Relaxed structures from a DFT study of these cases:
- interstitial F in CoSi (P213)
- a neutral Co vacancy in CoSi (P213)
- F trapped at a vacancy of Co in CoSi (P213)
- a neutral Si vacancy in CoSi (P213)
- F trapped at a vacancy of Si in CoSi (P213)
- F migration by the interstitial mechanism in CoSi (P213)

They can include metastable forms, forms that only their symmetry keeps from distorting, and reference structures, such as a clean host or a free molecule. Many lattices were held, and may come from another functional. Learned potentials proposed many of the starting structures, and made any amorphous part.

A supercell (64 Co, 1 F and 64 Si atoms), relaxed in r2SCAN:
129
Lattice="8.7669 0 8.7669 0 8.7669 8.7669 0 -8.7669 8.7669" pbc="T T T"
Co 1.551 -0.638 2.833
Si 0.674 1.515 2.922
Co 0.64 -3.742 5.018
Co 0.64 0.627 5.042
Si 1.509 -1.505 5.064
Si 1.498 2.848 5.143
Co 3.746 -1.555 5.94
Si 2.882 0.682 5.898
Co 1.539 -5.028 7.173
Si 0.689 -2.857 7.23
Co 1.558 -0.64 7.21
Co 5.944 -0.637 7.223
Co 1.552 3.746 7.232
Si 0.684 1.501 7.266
Si 5.081 1.511 7.267
Si 0.682 5.894 7.278
Co 2.839 -2.827 8.117
Si 3.706 -0.668 8.073
Co 2.832 1.557 8.127
Si 3.696 3.699 8.087
Si 1.115 -5.999 9.106
Co 0.645 -8.136 9.419
Co 4.966 -3.76 9.424
Co 0.551 -3.642 9.352
Si 1.483 -1.468 9.42
Co 0.64 0.647 9.403
Co 5.037 0.658 9.4
Co 0.64 5.026 9.413
Si 5.896 -1.498 9.455
Si 1.51 2.879 9.453
Si 5.881 2.881 9.451
Si 1.515 7.251 9.457
F 2.293 -5.387 10.186
Si 2.812 -3.439 10.288
Co 3.773 -1.468 10.314
Co 8.134 -1.543 10.316
Si 2.875 0.702 10.27
Si 7.252 0.686 10.279
Co 3.742 2.835 10.32
Si 2.875 5.067 10.275
Co 4.026 -6.114 10.351
Co 5.975 -4.998 11.614
Si 0.657 -2.885 11.648
Si 5.068 -2.881 11.637
Co 1.556 -0.65 11.59
Co 5.936 -0.638 11.598
Si 0.692 1.5 11.631
Si 5.064 1.507 11.641
Co 1.552 3.746 11.595
Co 5.919 3.75 11.606
Si 0.687 5.894 11.643
Si 5.059 5.888 11.651
Co 1.416 -5.013 11.902
Co 2.85 -7.225 12.525
Si 3.733 -5.096 12.482
Co 2.839 -2.854 12.493
Co 7.221 -2.822 12.503
Si 3.696 -0.677 12.469
Si 8.084 -0.681 12.462
Co 2.828 1.55 12.503
Co 7.197 1.541 12.517
Si 3.695 3.699 12.463
Si 8.021 3.704 12.533
Co 2.831 5.934 12.511
Si 3.702 8.074 12.469
Co 5.029 -8.141 13.812
Si 5.896 -5.893 13.83
Co 0.611 -3.7 13.845
Co 5.021 -3.741 13.788
Si 1.503 -1.521 13.825
Si 5.885 -1.509 13.822
Co 0.644 0.621 13.764
Co 5.024 0.636 13.784
Si 1.505 2.874 13.812
Si 5.885 2.871 13.838
Co 5.02 5.021 13.796
Si 5.886 7.253 13.85
Si 7.246 -3.686 14.632
Si 2.884 0.67 14.641
Si 2.881 5.069 14.647
Co 3.753 -5.944 14.717
Co 8.123 -5.928 14.686
Si 2.869 -3.709 14.657
Co 3.731 -1.565 14.679
Co 8.124 -1.549 14.69
Si 7.257 0.678 14.653
Co 3.749 2.819 14.677
Co 8.107 2.823 14.73
Si 7.247 5.079 14.676
Si 0.675 1.425 15.922
Co 5.908 -5.021 15.966
Si 5.051 -2.877 16.016
Co 1.555 -0.659 15.975
Co 5.939 -0.657 15.959
Si 5.077 1.492 16.018
Co 5.946 3.746 15.98
Si 5.065 5.891 16.041
Si 7.995 -4.982 16.792
Si 3.702 -0.702 16.83
Si 8.078 -0.685 16.838
Si 3.74 3.671 16.787
Co 7.244 -7.197 16.892
Co 2.834 -2.835 16.895
Co 7.183 -2.807 16.866
Co 2.838 1.526 16.858
Co 7.223 1.54 16.883
Si 8.091 3.701 16.853
Co 7.2 5.935 16.912
Si 8.084 8.077 16.856
Co 5.061 0.573 18.123
Co 5.014 -3.743 18.174
Si 5.889 -1.526 18.221
Si 5.973 2.889 18.2
Si 7.236 -3.683 19.047
Si 2.913 0.65 19.028
Si 7.271 0.67 19.035
Si 7.262 5.078 19.044
Co 8.082 -5.921 19.127
Co 3.743 -1.559 19.09
Co 8.113 -1.547 19.089
Co 8.138 2.829 19.085
Co 5.949 -0.667 20.374
Si 5.143 1.44 20.459
Si 8.086 -0.7 21.233
Si 8.093 3.697 21.23
Co 7.199 -2.827 21.294
Co 7.24 1.539 21.285
Si 7.261 0.68 23.423
Co 8.123 -1.552 23.481

A supercell (63 Co, 1 F and 64 Si atoms), relaxed in r2SCAN:
128
Lattice="8.7669 0 8.7669 0 8.7669 8.7669 0 -8.7669 8.7669" pbc="T T T"
Si 0.725 1.522 2.863
F 1.461 -1.001 3.564
Co 0.652 -3.741 5.013
Co 0.558 0.75 5.074
Si 1.494 2.886 5.074
Si 1.497 -1.59 5.193
Si 2.844 0.692 5.847
Co 3.714 -1.536 5.87
Co 1.552 -5.026 7.213
Co 1.541 -0.624 7.218
Co 5.923 -0.644 7.2
Co 1.55 3.758 7.216
Si 0.667 -2.89 7.277
Si 0.674 1.534 7.268
Si 5.067 1.507 7.256
Si 0.686 5.907 7.268
Co 2.827 -2.828 8.111
Si 3.693 -0.681 8.059
Co 2.827 1.553 8.115
Si 3.696 3.7 8.078
Co 0.65 -8.147 9.441
Co 0.637 -3.744 9.407
Co 5.008 -3.741 9.395
Si 1.505 -1.504 9.446
Si 5.875 -1.504 9.44
Co 0.636 0.643 9.4
Co 5.021 0.635 9.393
Si 1.509 2.873 9.441
Si 5.891 2.873 9.449
Co 0.633 5.014 9.392
Si 1.51 -5.886 9.459
Si 1.54 7.295 9.499
Co 3.737 -5.941 10.326
Si 2.873 -3.694 10.264
Co 3.732 -1.552 10.306
Co 8.138 -1.563 10.349
Si 2.875 0.683 10.263
Si 7.279 0.673 10.289
Co 3.746 2.822 10.309
Si 2.873 5.078 10.277
Co 1.558 -5.002 11.598
Co 5.933 -5.018 11.595
Si 0.685 -2.87 11.644
Si 5.054 -2.88 11.637
Co 1.55 -0.639 11.593
Co 5.887 -0.643 11.581
Si 0.683 1.495 11.642
Si 5.063 1.506 11.636
Co 1.56 3.689 11.593
Co 5.946 3.733 11.595
Si 0.635 5.738 11.6
Si 5.077 5.868 11.639
Si 3.777 8.108 12.409
Co 2.842 -7.206 12.496
Si 3.698 -5.058 12.464
Co 2.827 -2.828 12.511
Co 7.211 -2.832 12.495
Si 3.686 -0.685 12.464
Si 7.937 -0.647 12.502
Co 2.835 1.54 12.512
Co 7.207 1.57 12.506
Si 3.722 3.667 12.462
Si 8.091 3.704 12.466
Co 2.898 5.804 12.482
Co 5.042 -8.111 13.794
Si 5.889 -5.888 13.834
Co 0.64 -3.733 13.793
Co 5.027 -3.74 13.788
Si 1.505 -1.506 13.839
Si 5.871 -1.512 13.84
Co 0.64 0.635 13.795
Co 5.018 0.64 13.792
Si 1.509 2.862 13.839
Si 5.888 2.878 13.844
Co 5.041 5.018 13.806
Si 5.895 7.261 13.825
Si 2.892 5.042 14.648
Co 3.744 -5.936 14.696
Co 8.131 -5.934 14.702
Si 2.876 -3.697 14.656
Si 7.26 -3.699 14.65
Co 3.739 -1.554 14.705
Co 8.119 -1.542 14.69
Si 2.875 0.681 14.663
Si 7.233 0.72 14.687
Co 3.746 2.816 14.708
Co 8.096 2.872 14.72
Si 7.259 5.081 14.66
Co 5.938 -5.024 15.98
Si 5.065 -2.877 16.029
Co 1.551 -0.636 15.985
Co 5.931 -0.638 15.984
Si 0.684 1.502 16.036
Si 5.054 1.504 16.046
Co 5.926 3.751 15.988
Si 5.052 5.898 16.012
Si 8.074 -0.679 16.846
Co 7.223 -7.221 16.903
Si 8.082 -5.075 16.85
Co 2.83 -2.826 16.896
Co 7.217 -2.832 16.884
Si 3.695 -0.683 16.851
Co 2.817 1.539 16.919
Co 7.202 1.565 16.906
Si 3.69 3.687 16.854
Si 8.068 3.71 16.852
Co 7.203 5.947 16.899
Si 8.079 8.077 16.863
Co 5.024 -3.742 18.166
Si 5.898 -1.507 18.213
Co 5.012 0.631 18.184
Si 5.873 2.876 18.222
Si 7.259 -3.698 19.036
Si 7.264 0.691 19.036
Si 7.233 5.068 19.022
Co 8.131 -5.932 19.083
Co 8.131 -1.553 19.081
Co 3.745 -1.545 19.095
Si 2.819 0.622 19.118
Co 8.126 2.833 19.084
Co 5.967 -0.639 20.352
Si 5.083 1.513 20.404
Si 8.091 -0.687 21.232
Si 8.074 3.679 21.239
Co 7.22 -2.829 21.271
Co 7.219 1.55 21.28
Si 7.264 0.686 23.429
Co 8.125 -1.546 23.474

A supercell (64 Co, 1 F and 63 Si atoms), relaxed in r2SCAN:
128
Lattice="8.7669 0 8.7669 0 8.7669 8.7669 0 -8.7669 8.7669" pbc="T T T"
Co 1.557 -0.704 2.826
F 0.916 1.263 3.113
Co 0.639 -3.746 5.025
Si 1.5 -1.51 5.076
Co 0.632 0.633 5.089
Si 1.527 2.905 5.088
Co 3.748 -1.558 5.941
Si 2.883 0.69 5.892
Co 1.556 -5.025 7.218
Co 1.554 -0.642 7.212
Co 5.937 -0.636 7.212
Co 1.554 3.754 7.224
Si 0.687 -2.883 7.263
Si 0.686 1.511 7.267
Si 5.07 1.503 7.266
Si 0.683 5.893 7.263
Co 2.826 -2.829 8.13
Si 3.699 -0.687 8.082
Co 2.832 1.551 8.13
Si 3.699 3.699 8.087
Co 0.637 -8.137 9.344
Co 0.637 -3.747 9.403
Co 5.019 -3.749 9.403
Co 0.638 0.639 9.406
Co 5.024 0.634 9.409
Co 0.635 5.021 9.407
Si 1.481 -5.924 9.495
Si 1.504 -1.507 9.455
Si 5.893 -1.5 9.455
Si 1.506 2.877 9.454
Si 5.894 2.874 9.457
Si 1.5 7.261 9.451
Co 3.742 -5.945 10.318
Si 2.876 -3.7 10.269
Co 3.743 -1.554 10.318
Co 8.125 -1.551 10.329
Si 2.877 0.683 10.272
Si 7.301 0.709 10.306
Co 3.742 2.83 10.317
Si 2.877 5.064 10.273
Co 1.56 -4.961 11.597
Co 5.937 -5.024 11.595
Si 0.68 -2.87 11.648
Si 5.064 -2.88 11.643
Co 1.55 -0.637 11.597
Co 5.924 -0.641 11.595
Si 0.684 1.506 11.644
Si 5.059 1.502 11.64
Co 1.551 3.744 11.598
Co 5.937 3.747 11.597
Si 0.679 5.883 11.646
Si 5.073 5.888 11.646
Si 8.114 3.655 12.441
Co 2.901 -7.208 12.517
Si 3.697 -5.067 12.46
Co 2.832 -2.824 12.521
Co 7.202 -2.842 12.514
Si 3.693 -0.685 12.462
Si 8.049 -0.707 12.488
Co 2.827 1.554 12.51
Co 7.149 1.552 12.52
Si 3.697 3.695 12.464
Co 2.833 5.938 12.513
Si 3.701 8.075 12.46
Co 5.021 -8.131 13.794
Si 5.893 -5.89 13.836
Co 5.02 -3.75 13.791
Co 0.636 -3.735 13.792
Si 1.502 -1.503 13.835
Si 5.884 -1.512 13.838
Co 0.637 0.64 13.787
Co 5.013 0.629 13.792
Si 1.507 2.878 13.837
Si 5.89 2.881 13.836
Co 5.019 5.02 13.786
Si 5.89 7.258 13.837
Co 3.758 -5.929 14.716
Co 8.127 -5.935 14.702
Si 2.878 -3.695 14.661
Si 7.258 -3.704 14.659
Co 3.744 -1.554 14.705
Co 8.12 -1.566 14.718
Si 2.875 0.688 14.653
Si 7.258 0.69 14.656
Co 3.744 2.832 14.703
Co 8.136 2.831 14.701
Si 2.877 5.067 14.659
Si 7.263 5.063 14.65
Co 5.939 -5.024 15.983
Si 5.07 -2.88 16.03
Co 1.561 -0.642 15.974
Co 5.94 -0.641 15.98
Si 0.688 1.51 16.02
Si 5.07 1.507 16.024
Co 5.939 3.747 15.979
Si 5.069 5.888 16.029
Si 3.702 -0.688 16.845
Si 8.081 3.7 16.848
Si 8.076 8.081 16.85
Co 7.21 -7.213 16.897
Si 8.083 -5.074 16.854
Co 2.831 -2.83 16.9
Co 7.215 -2.833 16.898
Si 8.08 -0.686 16.853
Co 2.832 1.555 16.885
Co 7.214 1.555 16.896
Si 3.691 3.695 16.853
Co 7.21 5.938 16.899
Co 5.023 -3.748 18.174
Si 5.894 -1.509 18.218
Co 5.032 0.636 18.163
Si 5.888 2.877 18.217
Si 7.264 -3.704 19.043
Si 2.897 0.664 19.011
Si 7.261 0.684 19.04
Si 7.258 5.069 19.04
Co 8.109 -5.919 19.069
Co 3.756 -1.567 19.08
Co 8.125 -1.553 19.087
Co 8.128 2.829 19.088
Co 5.937 -0.642 20.366
Si 5.075 1.504 20.407
Si 8.079 -0.687 21.234
Si 8.08 3.696 21.233
Co 7.215 -2.834 21.283
Co 7.213 1.552 21.278
Si 7.262 0.686 23.424
Co 8.125 -1.553 23.471

A supercell (64 Co, 1 F and 63 Si atoms), relaxed in r2SCAN:
128
Lattice="8.7669 0 8.7669 0 8.7669 8.7669 0 -8.7669 8.7669" pbc="T T T"
F 0.848 1.146 2.66
Co 1.553 -0.655 2.866
Co 0.64 -3.742 5.025
Si 1.49 2.835 5.019
Si 1.5 -1.506 5.095
Co 0.625 0.611 5.117
Co 3.752 -1.559 5.943
Si 2.871 0.69 5.881
Co 1.556 -5.02 7.214
Co 1.562 -0.649 7.226
Co 5.939 -0.638 7.216
Co 1.552 3.736 7.195
Si 0.688 -2.88 7.264
Si 0.687 1.505 7.265
Si 5.064 1.505 7.26
Si 0.686 5.885 7.258
Co 2.831 -2.83 8.13
Si 3.7 -0.687 8.082
Co 2.832 1.554 8.129
Si 3.693 3.698 8.075
Co 0.637 -8.129 9.376
Co 0.635 -3.737 9.401
Co 5.023 -3.746 9.404
Co 0.639 0.641 9.407
Co 5.017 0.638 9.403
Si 1.506 2.879 9.448
Si 5.887 2.887 9.449
Co 0.64 5.021 9.403
Si 1.489 -5.887 9.463
Si 1.507 -1.505 9.457
Si 5.892 -1.501 9.454
Si 1.512 7.262 9.456
Co 3.748 -5.946 10.313
Si 2.883 -3.692 10.269
Co 3.745 -1.551 10.319
Co 8.136 -1.547 10.33
Si 2.873 0.686 10.272
Si 7.244 0.72 10.281
Co 3.739 2.833 10.316
Si 2.875 5.067 10.271
Co 1.564 -4.971 11.575
Co 5.94 -5.022 11.594
Si 0.682 -2.874 11.648
Si 5.066 -2.881 11.642
Co 1.55 -0.637 11.6
Co 5.923 -0.641 11.597
Si 0.685 1.507 11.645
Si 5.053 1.506 11.643
Co 1.552 3.749 11.599
Co 5.93 3.748 11.601
Si 0.673 5.886 11.65
Si 5.075 5.89 11.646
Si 8.126 3.64 12.43
Co 2.918 -7.235 12.507
Si 3.689 -5.08 12.457
Co 2.831 -2.826 12.519
Co 7.206 -2.834 12.511
Si 3.691 -0.686 12.463
Si 8.053 -0.684 12.497
Co 2.825 1.555 12.512
Co 7.156 1.555 12.513
Si 3.693 3.699 12.463
Co 2.82 5.962 12.508
Si 3.718 8.077 12.471
Co 5.032 -8.134 13.801
Si 5.891 -5.891 13.833
Co 0.636 -3.753 13.785
Co 5.018 -3.751 13.784
Si 1.503 -1.508 13.841
Si 5.883 -1.512 13.838
Co 0.638 0.639 13.794
Co 5.009 0.628 13.791
Si 1.506 2.88 13.837
Si 5.889 2.88 13.833
Co 5.016 5.022 13.782
Si 5.896 7.256 13.84
Si 2.873 -3.711 14.648
Si 7.267 5.058 14.647
Co 3.752 -5.939 14.704
Co 8.128 -5.932 14.703
Si 7.255 -3.702 14.655
Co 3.739 -1.557 14.704
Co 8.116 -1.567 14.725
Si 2.873 0.688 14.658
Si 7.253 0.691 14.655
Co 3.743 2.832 14.704
Co 8.126 2.824 14.696
Si 2.877 5.07 14.656
Co 5.931 -5.02 15.975
Si 5.066 -2.88 16.025
Co 1.555 -0.631 15.99
Co 5.937 -0.641 15.979
Si 0.682 1.516 16.029
Si 5.073 1.509 16.022
Co 5.939 3.748 15.978
Si 5.073 5.888 16.029
Si 8.073 -5.066 16.848
Si 3.705 -0.688 16.842
Si 8.086 3.698 16.84
Co 7.201 -7.211 16.888
Co 2.828 -2.831 16.894
Co 7.212 -2.83 16.895
Si 8.08 -0.683 16.853
Co 2.829 1.552 16.896
Co 7.216 1.557 16.897
Si 3.695 3.696 16.851
Co 7.215 5.939 16.899
Si 8.076 8.087 16.858
Co 5.017 -3.744 18.172
Si 5.9 -1.511 18.218
Co 5.053 0.634 18.156
Si 5.895 2.881 18.217
Co 8.094 -5.889 19.048
Si 7.259 -3.699 19.043
Si 2.958 0.659 19.017
Si 7.268 0.686 19.042
Si 7.263 5.07 19.04
Co 3.757 -1.563 19.082
Co 8.127 -1.552 19.089
Co 8.133 2.832 19.087
Co 5.945 -0.644 20.367
Si 5.089 1.506 20.409
Si 8.084 -0.689 21.236
Si 8.081 3.699 21.233
Co 7.219 -2.837 21.285
Co 7.221 1.553 21.281
Si 7.264 0.686 23.427
Co 8.13 -1.555 23.478
